Relaxed structures from a DFT study of interstitial H in Ge (Fd-3m)

They can include metastable forms and reference structures, such as a clean host or a free molecule. Learned potentials proposed many of the starting structures, and made any amorphous part.

A periodic cell (Ge256H, charge -1), relaxed in r2SCAN:
257
Lattice="-11.3521 11.3521 11.3521 11.3521 -11.3521 11.3521 11.3521 11.3521 -11.3521" pbc="T T T"
Ge 8.521 8.512 -8.511
Ge 14.043 8.368 -8.368
Ge 7.096 7.093 -7.093
Ge 9.928 9.966 -7.107
Ge 12.45 6.776 -6.774
H 11.49 5.818 -5.815
Ge 8.523 5.679 -5.679
Ge 5.678 8.516 -5.675
Ge 8.504 11.361 -5.676
Ge 14.265 5.63 -5.629
Ge 11.304 8.592 -5.629
Ge 7.097 4.263 -4.262
Ge 4.259 7.095 -4.256
Ge 12.789 4.243 -4.242
Ge 9.918 7.114 -4.242
Ge 7.093 9.934 -4.25
Ge 2.835 2.836 -2.836
Ge 8.516 2.841 -2.84
Ge 14.184 2.818 -2.818
Ge 5.675 5.675 -2.835
Ge 11.354 5.679 -2.848
Ge 2.838 8.514 -2.838
Ge 8.493 8.509 -2.818
Ge 14.187 8.512 -2.846
Ge 5.673 11.356 -2.839
Ge 2.836 14.193 -2.834
Ge 1.423 1.415 -1.414
Ge 7.096 1.421 -1.421
Ge 12.773 1.404 -1.403
Ge 18.448 1.418 -1.417
Ge 4.256 4.256 -1.418
Ge 9.937 4.263 -1.422
Ge 15.609 4.25 -1.418
Ge 1.419 7.095 -1.419
Ge 7.078 7.098 -1.403
Ge 12.768 7.093 -1.421
Ge 4.255 9.935 -1.417
Ge 9.925 9.934 -1.418
Ge 7.093 12.773 -1.417
Ge 4.258 15.616 -1.419
Ge 1.419 18.449 -1.412
Ge 2.826 -0.012 0.013
Ge 8.509 -0.002 0.002
Ge 14.19 -0.01 0.011
Ge 19.869 0 0
Ge 5.673 2.835 0.002
Ge 11.35 2.836 0
Ge 17.031 2.839 0.002
Ge 2.837 5.675 0.001
Ge 8.511 5.675 0
Ge 14.191 5.675 -0.003
Ge 0 8.515 -0.001
Ge 5.665 8.515 0.011
Ge 11.35 8.516 -0.003
Ge 2.837 11.355 0.001
Ge 8.514 11.356 0.002
Ge 5.675 14.194 0
Ge 2.86 17.046 0.005
Ge 0.016 19.889 0.005
Ge 7.085 -1.418 1.419
Ge 12.771 -1.426 1.426
Ge 18.453 -1.422 1.422
Ge -1.414 1.419 1.418
Ge 4.257 1.41 1.419
Ge 9.93 1.419 1.419
Ge 15.61 1.418 1.42
Ge 1.42 4.255 1.42
Ge 7.094 4.256 1.419
Ge 12.77 4.257 1.416
Ge -1.416 7.096 1.422
Ge 4.249 7.096 1.426
Ge 9.932 7.095 1.416
Ge 1.417 9.935 1.419
Ge 7.093 9.935 1.42
Ge 4.253 12.778 1.422
Ge 1.43 15.605 1.387
Ge 1.467 -1.461 1.461
Ge 8.508 -2.836 2.837
Ge 14.191 -2.842 2.843
Ge 0.016 -0.004 2.815
Ge 5.663 -0.012 2.849
Ge 11.35 0 2.839
Ge 17.03 -0.001 2.838
Ge -2.836 2.835 2.839
Ge 2.838 2.833 2.837
Ge 8.511 2.836 2.84
Ge 14.189 2.839 2.837
Ge 0.001 5.675 2.838
Ge 5.674 5.675 2.839
Ge 11.35 5.675 2.837
Ge -2.838 8.515 2.838
Ge 2.833 8.516 2.843
Ge 8.514 8.514 2.837
Ge 14.185 8.51 2.837
Ge -0.002 11.356 2.836
Ge 5.674 11.355 2.838
Ge 2.834 14.199 2.841
Ge -0.047 16.982 2.762
Ge 4.214 -1.461 4.209
Ge -1.435 15.595 4.239
Ge 4.289 15.605 4.246
Ge 7.087 -4.255 4.256
Ge 12.77 -4.259 4.26
Ge 9.929 -1.419 4.256
Ge 15.61 -1.419 4.259
Ge 1.419 1.413 4.256
Ge 7.09 1.415 4.252
Ge 12.77 1.42 4.257
Ge 18.439 1.425 4.26
Ge -1.418 4.256 4.257
Ge 4.256 4.255 4.256
Ge 9.932 4.257 4.255
Ge 15.605 4.261 4.257
Ge -4.258 7.096 4.258
Ge 1.416 7.095 4.26
Ge 7.095 7.095 4.257
Ge 12.768 7.093 4.257
Ge -1.42 9.936 4.257
Ge 4.256 9.935 4.259
Ge 9.936 9.93 4.257
Ge 1.416 12.774 4.259
Ge 7.1 12.765 4.26
Ge 8.51 -5.673 5.673
Ge 14.191 -5.677 5.677
Ge 5.671 -2.815 5.659
Ge 11.35 -2.838 5.674
Ge 2.86 -0.004 5.659
Ge 8.513 0.004 5.675
Ge 14.19 0.001 5.676
Ge 0.002 2.835 5.673
Ge 5.679 2.839 5.675
Ge 11.352 2.84 5.676
Ge 17.023 2.844 5.677
Ge -2.837 5.676 5.675
Ge 2.837 5.675 5.674
Ge 8.515 5.678 5.676
Ge 14.189 5.679 5.678
Ge -5.678 8.514 5.677
Ge -0.002 8.516 5.677
Ge 5.676 8.515 5.676
Ge 11.354 8.514 5.678
Ge 8.519 11.348 5.677
Ge -2.842 11.353 5.678
Ge 2.839 11.356 5.677
Ge -5.677 14.188 5.678
Ge 0.002 14.2 5.673
Ge 5.683 14.182 5.676
Ge 7.096 -7.095 7.095
Ge 12.772 -7.095 7.096
Ge 9.93 -4.257 7.094
Ge 4.289 -4.245 7.099
Ge 1.43 -1.386 7.1
Ge 7.094 -1.417 7.089
Ge 12.77 -1.422 7.092
Ge -1.42 1.421 7.096
Ge 4.258 1.419 7.089
Ge 9.933 1.42 7.093
Ge 15.605 1.423 7.097
Ge -4.257 4.26 7.095
Ge 1.418 4.256 7.094
Ge 7.095 4.258 7.093
Ge 12.77 4.259 7.097
Ge -7.096 7.097 7.098
Ge -1.421 7.098 7.096
Ge 4.253 7.096 7.092
Ge 9.934 7.095 7.097
Ge -4.259 9.934 7.097
Ge 1.418 9.936 7.096
Ge 7.098 9.93 7.097
Ge -7.096 12.771 7.097
Ge -1.415 12.775 7.09
Ge 4.257 12.771 7.102
Ge 8.514 -8.514 8.514
Ge 5.684 -5.676 8.523
Ge 11.351 -5.675 8.512
Ge 8.51 -2.839 8.511
Ge -0.001 0.009 8.523
Ge 5.675 0 8.511
Ge 11.35 -0.004 8.508
Ge -2.839 2.84 8.514
Ge 2.836 2.835 8.511
Ge 8.513 2.838 8.513
Ge -5.673 5.678 8.514
Ge 0 5.676 8.512
Ge 5.671 5.676 8.508
Ge 11.354 5.679 8.517
Ge -8.514 8.516 8.52
Ge -2.841 8.513 8.516
Ge 2.837 8.515 8.514
Ge 8.516 8.513 8.518
Ge -5.679 11.35 8.518
Ge -0.003 11.353 8.517
Ge 5.678 11.35 8.513
Ge 9.935 -7.094 9.932
Ge 7.1 -4.26 9.94
Ge 4.253 -1.422 9.927
Ge 9.931 -1.422 9.929
Ge 1.415 1.425 9.94
Ge 7.093 1.418 9.931
Ge 12.767 1.412 9.927
Ge -1.419 4.26 9.933
Ge 4.253 4.256 9.929
Ge 9.932 4.257 9.932
Ge -4.262 7.1 9.938
Ge 1.418 7.096 9.933
Ge 7.087 7.092 9.927
Ge -7.095 9.934 9.943
Ge -1.422 9.934 9.934
Ge 4.258 9.932 9.935
Ge 9.938 9.935 9.934
Ge 11.353 -8.513 11.349
Ge 5.674 -2.838 11.35
Ge 2.837 -0.001 11.35
Ge 8.514 -0.002 11.349
Ge 5.673 2.839 11.349
Ge 11.351 2.829 11.344
Ge -2.839 5.678 11.349
Ge 8.504 5.676 11.344
Ge 8.519 -5.676 11.357
Ge -0.002 2.844 11.357
Ge 2.837 5.677 11.351
Ge -5.689 8.504 11.365
Ge -0.002 8.514 11.353
Ge 5.678 8.514 11.353
Ge 9.928 7.107 12.739
Ge 7.098 -7.096 12.775
Ge 4.256 -4.258 12.77
Ge 1.417 -1.419 12.769
Ge 7.093 -1.42 12.769
Ge -1.422 1.423 12.775
Ge 4.255 1.418 12.769
Ge 9.925 1.419 12.77
Ge -4.258 4.264 12.77
Ge 1.418 4.261 12.774
Ge 7.093 4.25 12.77
Ge -7.138 7.144 12.813
Ge -1.423 7.097 12.772
Ge 4.258 7.094 12.771
Ge 5.676 -5.675 14.19
Ge 0 0.001 14.19
Ge 5.665 -0.01 14.189
Ge -2.842 2.841 14.191
Ge 2.838 2.839 14.19
Ge 8.493 2.818 14.196
Ge -5.681 5.694 14.167
Ge -0.003 5.679 14.191
Ge 5.678 5.675 14.188
Ge 4.249 -1.426 15.609
Ge 1.419 1.42 15.61
Ge 7.078 1.404 15.607
Ge -1.422 4.259 15.61
Ge 4.259 4.257 15.609
Ge 2.837 -0.001 17.029
Ge -0.001 2.84 17.027
Ge -1.417 1.42 18.447
Ge 1.42 -1.419 18.45
Ge 0 0.004 19.866
